Relaxed structures: SnSe on HfS3

In the stack, the two sheets are strained by up to about 3% to share a cell.

The stack (Hf12S36Se12Sn12), relaxed in r2SCAN+rVV10:
72
Lattice="10.0576 0 0 -4.8644 11.0664 0 0 0 26.1751" pbc="T T F"
S 2.18 0.929 7.018
S 4.248 0.916 7.025
S 7.21 0.929 7.019
S 9.277 0.915 7.026
S -0.724 4.605 7.027
S 2.237 4.621 7.018
S 4.305 4.605 7.026
S 7.266 4.622 7.019
S -2.737 8.306 7.019
S -0.669 8.294 7.024
S 2.292 8.305 7.019
S 4.359 8.294 7.025
Hf 3.238 2.767 8.55
Hf 8.267 2.767 8.55
Hf -1.735 6.456 8.551
Hf 3.294 6.456 8.551
Hf -1.68 10.144 8.55
Hf 3.347 10.143 8.55
S 0.723 2.767 9.488
S 5.751 2.767 9.486
S 0.777 6.454 9.492
S 5.806 6.455 9.49
S -4.195 10.142 9.488
S 0.833 10.143 9.487
S 3.209 0.923 10.383
S 8.238 0.922 10.384
S -1.765 4.613 10.385
S 3.263 4.613 10.385
S -1.709 8.301 10.386
S 3.319 8.3 10.385
Hf 0.693 0.919 11.318
Hf 5.726 0.925 11.317
Hf 0.75 4.61 11.322
Hf 5.778 4.611 11.32
Hf 0.806 8.301 11.321
Hf 5.834 8.299 11.321
S 1.758 2.747 12.843
S -0.31 2.775 12.847
S 6.837 6.451 12.848
S -0.207 10.163 12.83
S 4.718 2.771 12.855
S 6.786 2.767 12.851
S 1.809 6.442 12.861
S -0.258 6.465 12.855
S 4.77 6.462 12.85
S -3.166 10.144 12.861
S 1.863 10.137 12.853
S 4.822 10.142 12.85
Sn 3.94 7.493 16.249
Sn 0.488 0.118 16.259
Sn 6.378 1.95 16.271
Sn 2.222 3.803 16.26
Sn -1.944 5.642 16.26
Sn -0.223 9.328 16.274
Se 3.085 1.151 16.487
Se -1.085 2.992 16.507
Se 4.818 4.841 16.487
Se 0.653 6.684 16.506
Se -3.515 8.529 16.483
Se 2.381 10.372 16.511
Se 0.132 0.229 18.932
Se 6.025 2.077 18.945
Se 1.864 3.917 18.938
Se -2.302 5.765 18.937
Se 3.594 7.607 18.933
Se -0.573 9.453 18.947
Sn 3.434 1.032 19.171
Sn -0.733 2.874 19.181
Sn 5.162 4.722 19.173
Sn 1.005 6.562 19.179
Sn -3.165 8.406 19.172
Sn 2.733 10.252 19.183
